Relaxed structures: R-3m PdCoO2(01-12) on P63cm YInO3(11-20)

8 cells of PdCoO2(01-12) on 1 of YInO3(11-20), with [2-1-10] along [1-100]; the film is strained by +0.0% and −3.5% in the plane and +1.6% along its normal. The learned potential PET-MAD placed the film on the substrate, for up to three pairs of terminations. DFT then relaxed up to 6 Å on each side of the interface, with the rest of the substrate held and the rest of the film rigid, and the same atoms of each slab alone.

The interface (40 Co, 36 In, 188 O, 40 Pd and 36 Y atoms), relaxed in r2SCAN+rVV10:
340
Lattice="10.8692 0 0 0 12.2627 0 0 0 43.2" pbc="T T F"
O 0.003 7.452 6.533
O 3.74 7.335 6.714
O 7.136 7.335 6.714
O 3.496 11.364 6.677
O 7.379 11.364 6.679
In 3.625 9.353 6.792
In 7.252 9.353 6.795
In 0.004 9.472 6.79
O 0.003 11.475 6.825
O 1.821 2.717 7.711
O 9.054 2.717 7.713
O 5.437 3.824 7.744
Y 1.85 0.365 7.792
Y 9.022 0.365 7.792
Y 5.437 6.116 7.761
Y 1.78 6.651 7.796
Y 9.096 6.65 7.796
O 1.811 9.063 7.839
O 9.068 9.062 7.84
O 5.437 9.694 7.845
Y 5.437 12.053 7.844
O 0.003 5.353 8.509
In 0.002 3.209 8.607
In 3.622 3.263 8.614
In 7.251 3.264 8.614
O 3.848 1.115 8.662
O 7.023 1.116 8.661
O 3.39 5.392 8.792
O 7.483 5.391 8.792
O 0.002 1.055 8.928
O 5.436 7.247 9.65
O 2.003 11.483 9.737
O 8.869 11.484 9.736
O 1.633 7.303 9.92
O 9.24 7.302 9.921
In 5.436 9.348 9.901
In 1.818 9.414 9.891
In 9.053 9.413 9.891
O 5.437 11.43 10.028
O 3.622 2.941 10.803
O 7.247 2.941 10.803
O 0 3.621 10.794
Y 0.001 6.011 10.848
Y 3.629 0.442 10.853
Y 7.241 0.442 10.853
Y 3.612 6.46 10.85
Y 7.259 6.46 10.85
O 3.62 9.001 10.872
O 7.253 9 10.871
O 0.001 9.809 10.868
Y 0.001 12.229 10.857
O 5.435 5.332 11.708
O 1.661 1.151 11.805
O 9.208 1.151 11.805
In 1.812 3.252 11.892
In 5.435 3.252 11.891
In 9.057 3.252 11.892
O 1.97 5.332 11.983
O 8.899 5.332 11.983
O 5.435 1.151 12.065
O 0 7.282 12.763
O 3.464 11.463 12.846
O 7.405 11.463 12.846
In 0 9.383 12.938
In 3.623 9.383 12.937
In 7.246 9.383 12.937
O 3.774 7.282 13.024
O 7.096 7.282 13.024
O 0 11.463 13.121
Y 1.812 0.374 13.983
Y 9.058 0.374 13.983
O 1.812 2.905 13.983
O 9.058 2.905 13.983
O 5.435 3.648 13.983
Y 5.435 6.07 13.983
Y 1.812 6.505 13.983
Y 9.058 6.505 13.983
O 1.812 9.037 13.983
O 9.058 9.037 13.983
O 5.435 9.779 13.983
Y 5.435 12.201 13.983
O 0 5.332 14.846
O 3.774 1.151 14.942
O 7.096 1.151 14.942
In 0 3.252 15.029
In 3.623 3.252 15.029
In 7.246 3.252 15.029
O 3.464 5.332 15.121
O 7.405 5.332 15.121
O 0 1.151 15.203
O 5.435 7.282 15.901
O 1.97 11.463 15.983
O 8.899 11.463 15.983
In 1.812 9.383 16.075
In 5.435 9.383 16.075
In 9.057 9.383 16.075
O 1.661 7.282 16.162
O 9.208 7.282 16.162
O 5.435 11.463 16.259
Y 3.623 0.374 17.121
Y 7.246 0.374 17.121
O 3.623 2.905 17.121
O 7.246 2.905 17.121
O 0 3.648 17.121
Y 0 6.07 17.121
Y 3.623 6.505 17.121
Y 7.246 6.505 17.121
O 3.623 9.037 17.121
O 7.246 9.037 17.121
O 0 9.779 17.121
Y 0 12.201 17.121
O 5.435 5.332 17.983
O 1.661 1.151 18.08
O 9.208 1.151 18.08
In 1.812 3.252 18.167
In 5.435 3.252 18.167
In 9.057 3.252 18.167
O 5.435 1.151 18.341
O 1.97 5.332 18.259
O 8.899 5.332 18.259
O 0 7.282 19.039
O 3.464 11.463 19.121
O 7.405 11.463 19.121
In 0 9.383 19.213
In 3.623 9.383 19.213
In 7.246 9.383 19.213
O 3.768 7.286 19.291
O 7.1 7.286 19.291
O -0.001 11.462 19.385
Y 1.82 0.344 20.236
Y 9.048 0.344 20.236
O 1.795 2.899 20.239
O 9.072 2.9 20.239
O 5.434 3.715 20.226
Y 5.434 12.146 20.228
Y 5.434 6.117 20.263
Y 1.812 6.563 20.264
Y 9.056 6.563 20.264
O 1.81 9.039 20.299
O 9.059 9.039 20.3
O 5.434 9.739 20.291
O 3.799 1.181 21.138
O 7.068 1.181 21.139
O -0.001 5.352 21.127
In 3.618 3.297 21.183
In 7.249 3.297 21.183
In 10.868 3.268 21.244
O 3.431 5.366 21.422
O 7.436 5.367 21.422
O -0.001 1.159 21.452
O 5.433 7.162 22.208
O 2.061 11.519 22.237
O 8.806 11.519 22.237
O 1.589 7.233 22.491
O 9.277 7.232 22.493
In 1.813 9.405 22.464
In 5.433 9.364 22.458
In 9.054 9.405 22.464
O 5.433 11.494 22.516
O 3.662 2.901 23.216
O 7.201 2.901 23.217
Y 3.657 0.477 23.252
Y 7.209 0.477 23.252
O 10.866 3.718 23.318
Y 0 6.064 23.317
O 3.617 8.869 23.291
O 7.249 8.869 23.291
O 10.868 9.973 23.253
Y 10.868 12.229 23.293
Y 3.62 6.582 23.394
Y 7.245 6.583 23.394
In 1.867 3.23 24.237
In 8.997 3.231 24.236
O 1.691 1.139 24.308
O 9.174 1.14 24.307
In 5.431 3.324 24.301
O 5.432 1.176 24.567
O 5.429 5.453 24.58
O 2.181 5.314 24.66
O 8.677 5.312 24.662
O 4.045 3.613 26.025
O 6.806 3.612 26.027
O 1.367 9.746 26.034
O 9.482 9.745 26.033
O 4.083 9.812 26.044
O 6.766 9.811 26.043
O 1.312 3.534 26.249
O 9.539 3.533 26.251
Co 2.66 4.794 26.549
Co 5.426 4.845 26.52
Co 8.191 4.793 26.55
Pd 1.348 7.865 26.609
Pd 4.07 7.919 26.589
Pd 6.78 7.919 26.589
Pd 9.502 7.865 26.609
Co 2.71 10.804 26.648
Co 8.139 10.804 26.648
Co 10.859 10.756 26.644
Co 5.425 10.862 26.643
Pd 4.053 1.711 26.693
Pd 6.798 1.71 26.693
Co 10.86 4.721 26.724
Pd 1.343 1.619 26.76
Pd 9.507 1.618 26.76
O 4.043 5.975 27.086
O 6.808 5.975 27.087
O 1.329 5.933 27.177
O 9.521 5.932 27.177
O 1.335 11.969 27.179
O 4.049 12.048 27.175
O 6.801 12.048 27.175
O 9.514 11.968 27.179
O 2.731 4.289 28.399
O 5.425 4.31 28.364
O 8.12 4.288 28.4
O 5.425 10.419 28.446
O 10.86 4.266 28.498
O 2.717 10.398 28.462
O 8.132 10.398 28.462
O 10.86 10.378 28.473
Co 4.071 5.452 28.943
Co 6.779 5.452 28.943
Pd 10.86 2.347 29.024
Pd 2.722 2.377 28.994
Pd 5.425 2.403 28.993
Pd 8.128 2.377 28.993
Co 1.361 5.429 28.996
Co 9.489 5.429 28.996
Pd 2.71 8.491 28.988
Pd 5.425 8.505 28.984
Pd 8.14 8.491 28.988
Pd 10.86 8.477 28.997
Co 1.35 11.542 29.002
Co 9.5 11.541 29.002
Co 4.067 11.573 28.995
Co 6.783 11.573 28.995
O 2.703 0.463 29.55
O 8.147 0.463 29.549
O 2.709 6.592 29.542
O 5.425 6.605 29.535
O 8.141 6.592 29.542
O 10.859 0.44 29.552
O 5.425 0.482 29.551
O 10.86 6.579 29.553
O 1.353 4.932 30.822
O 4.069 4.936 30.794
O 6.781 4.936 30.794
O 9.497 4.932 30.823
O 1.351 11.064 30.831
O 4.068 11.067 30.822
O 6.782 11.067 30.822
O 9.499 11.064 30.831
Pd 1.35 3.025 31.374
Pd 4.067 3.025 31.374
Pd 6.784 3.025 31.374
Pd 9.502 3.025 31.374
Co 2.708 6.092 31.375
Co 5.425 6.092 31.375
Co 8.142 6.092 31.375
Co 10.86 6.092 31.375
Pd 1.35 9.156 31.374
Pd 4.067 9.156 31.374
Pd 6.784 9.156 31.374
Pd 9.502 9.156 31.374
Co 2.708 12.223 31.375
Co 5.425 12.223 31.375
Co 8.142 12.223 31.375
Co 10.86 12.223 31.375
O 1.35 1.118 31.936
O 4.067 1.118 31.936
O 6.784 1.118 31.936
O 9.502 1.118 31.936
O 1.35 7.249 31.936
O 4.067 7.249 31.936
O 6.784 7.249 31.936
O 9.502 7.249 31.936
O 2.708 5.597 33.198
O 5.426 5.597 33.198
O 8.143 5.597 33.198
O 10.86 5.597 33.198
O 2.708 11.728 33.198
O 5.426 11.728 33.198
O 8.143 11.728 33.198
O 10.86 11.728 33.198
Pd 2.709 3.689 33.742
Pd 5.426 3.689 33.742
Pd 8.143 3.689 33.742
Pd 10.861 3.689 33.742
Pd 2.709 9.821 33.742
Pd 5.426 9.821 33.742
Pd 8.143 9.821 33.742
Pd 10.861 9.821 33.742
Co 1.349 0.616 33.769
Co 4.066 0.616 33.769
Co 6.783 0.616 33.769
Co 9.5 0.616 33.769
Co 1.349 6.747 33.769
Co 4.066 6.747 33.769
Co 6.783 6.747 33.769
Co 9.5 6.747 33.769
O 2.708 1.775 34.307
O 5.426 1.775 34.307
O 8.143 1.775 34.307
O 10.86 1.775 34.307
O 2.708 7.906 34.307
O 5.426 7.906 34.307
O 8.143 7.906 34.307
O 10.86 7.906 34.307
O 1.349 0.151 35.626
O 4.066 0.151 35.626
O 6.783 0.151 35.626
O 9.501 0.151 35.626
O 1.349 6.283 35.626
O 4.066 6.283 35.626
O 6.783 6.283 35.626
O 9.501 6.283 35.626
Co 2.707 1.39 36.11
Co 5.424 1.39 36.11
Co 8.142 1.39 36.11
Co 10.859 1.39 36.11
Pd 1.35 4.321 36.09
Pd 4.067 4.321 36.09
Pd 6.785 4.321 36.09
Pd 9.502 4.321 36.09
Co 2.707 7.521 36.11
Co 5.424 7.521 36.11
Co 8.142 7.521 36.11
Co 10.859 7.521 36.11
Pd 1.35 10.452 36.09
Pd 4.067 10.452 36.09
Pd 6.785 10.452 36.09
Pd 9.502 10.452 36.09
O 1.348 2.443 36.691
O 4.066 2.443 36.691
O 6.783 2.443 36.691
O 9.5 2.443 36.691
O 1.348 8.575 36.691
O 4.066 8.575 36.691
O 6.783 8.575 36.691
O 9.5 8.575 36.691

The strained slab of R-3m PdCoO2(01-12) alone (40 Co, 80 O and 40 Pd atoms), relaxed in r2SCAN+rVV10:
160
Lattice="10.8692 0 0 0 12.2627 0 0 0 24" pbc="T T F"
O 1.345 3.589 6.706
O 4.062 3.589 6.706
O 6.78 3.589 6.706
O 9.497 3.589 6.706
O 1.345 9.721 6.706
O 4.062 9.721 6.706
O 6.78 9.721 6.706
O 9.497 9.721 6.706
Pd 1.345 1.71 7.286
Pd 4.062 1.71 7.286
Pd 6.779 1.71 7.286
Pd 9.497 1.71 7.286
Co 2.704 4.652 7.271
Co 5.421 4.652 7.271
Co 8.138 4.652 7.271
Co 10.856 4.652 7.271
Pd 1.345 7.841 7.286
Pd 4.062 7.841 7.286
Pd 6.779 7.841 7.286
Pd 9.497 7.841 7.286
Co 2.704 10.784 7.271
Co 5.421 10.784 7.271
Co 8.138 10.784 7.271
Co 10.856 10.784 7.271
O 1.345 5.885 7.769
O 4.062 5.885 7.769
O 6.78 5.885 7.769
O 9.497 5.885 7.769
O 1.345 12.016 7.769
O 4.062 12.016 7.769
O 6.78 12.016 7.769
O 9.497 12.016 7.769
O 2.704 4.253 9.077
O 5.421 4.253 9.077
O 8.138 4.253 9.077
O 10.856 4.253 9.077
O 2.704 10.385 9.077
O 5.421 10.385 9.077
O 8.139 10.385 9.077
O 10.855 10.385 9.077
Pd 2.704 2.345 9.622
Pd 5.421 2.345 9.622
Pd 8.138 2.345 9.622
Pd 10.856 2.345 9.622
Co 1.345 5.416 9.607
Co 4.062 5.416 9.607
Co 6.78 5.416 9.607
Co 9.497 5.415 9.607
Pd 2.704 8.477 9.622
Pd 5.421 8.477 9.622
Pd 8.138 8.477 9.622
Pd 10.856 8.477 9.622
Co 1.345 11.547 9.607
Co 4.062 11.547 9.607
Co 6.78 11.547 9.607
Co 9.497 11.547 9.607
O 2.704 0.443 10.17
O 5.421 0.443 10.17
O 8.138 0.443 10.17
O 10.856 0.443 10.17
O 2.704 6.574 10.17
O 5.421 6.574 10.17
O 8.138 6.574 10.17
O 10.855 6.574 10.17
O 1.345 4.918 11.445
O 4.062 4.918 11.445
O 6.779 4.918 11.445
O 9.497 4.918 11.445
O 1.345 11.05 11.445
O 4.062 11.05 11.445
O 6.779 11.05 11.445
O 9.497 11.05 11.445
Pd 1.345 3.008 12
Pd 4.063 3.008 12
Pd 6.78 3.008 12
Pd 9.497 3.008 12
Co 2.703 6.075 12.001
Co 5.421 6.075 12.001
Co 8.138 6.075 12.001
Co 10.855 6.075 12.001
Pd 1.345 9.139 12
Pd 4.063 9.139 12
Pd 6.78 9.139 12
Pd 9.497 9.139 12
Co 2.703 12.206 12.001
Co 5.421 12.206 12.001
Co 8.138 12.206 12.001
Co 10.855 12.206 12.001
O 1.345 1.101 12.562
O 4.063 1.101 12.562
O 6.78 1.101 12.562
O 9.497 1.101 12.562
O 1.345 7.232 12.562
O 4.063 7.232 12.562
O 6.78 7.232 12.562
O 9.497 7.232 12.562
O 2.704 5.58 13.825
O 5.421 5.58 13.825
O 8.139 5.58 13.825
O 10.856 5.58 13.825
O 2.704 11.711 13.825
O 5.421 11.711 13.825
O 8.139 11.711 13.825
O 10.856 11.711 13.825
Co 1.344 0.599 14.395
Co 4.062 0.599 14.395
Co 6.779 0.599 14.395
Co 9.496 0.599 14.395
Pd 2.704 3.672 14.368
Pd 5.422 3.672 14.368
Pd 8.139 3.672 14.368
Pd 10.856 3.672 14.368
Co 1.344 6.731 14.395
Co 4.062 6.731 14.395
Co 6.779 6.731 14.395
Co 9.496 6.731 14.395
Pd 2.704 9.804 14.368
Pd 5.422 9.804 14.368
Pd 8.139 9.804 14.368
Pd 10.856 9.804 14.368
O 2.704 1.758 14.933
O 5.421 1.758 14.933
O 8.139 1.758 14.933
O 10.856 1.758 14.933
O 2.704 7.889 14.933
O 5.421 7.889 14.933
O 8.139 7.889 14.933
O 10.856 7.889 14.933
O 1.345 0.134 16.252
O 4.062 0.134 16.252
O 6.779 0.134 16.252
O 9.496 0.134 16.252
O 1.345 6.266 16.252
O 4.062 6.266 16.252
O 6.779 6.266 16.252
O 9.496 6.266 16.252
Co 2.703 1.373 16.736
Co 5.42 1.373 16.736
Co 8.137 1.373 16.736
Co 10.855 1.373 16.736
Pd 1.346 4.304 16.716
Pd 4.063 4.304 16.716
Pd 6.78 4.304 16.716
Pd 9.498 4.304 16.716
Co 2.703 7.504 16.736
Co 5.42 7.504 16.736
Co 8.137 7.504 16.736
Co 10.855 7.504 16.736
Pd 1.346 10.435 16.716
Pd 4.063 10.435 16.716
Pd 6.78 10.435 16.716
Pd 9.498 10.435 16.716
O 1.344 2.426 17.318
O 4.061 2.426 17.318
O 6.779 2.426 17.318
O 9.496 2.426 17.318
O 1.344 8.558 17.318
O 4.061 8.558 17.318
O 6.779 8.558 17.318
O 9.496 8.558 17.318
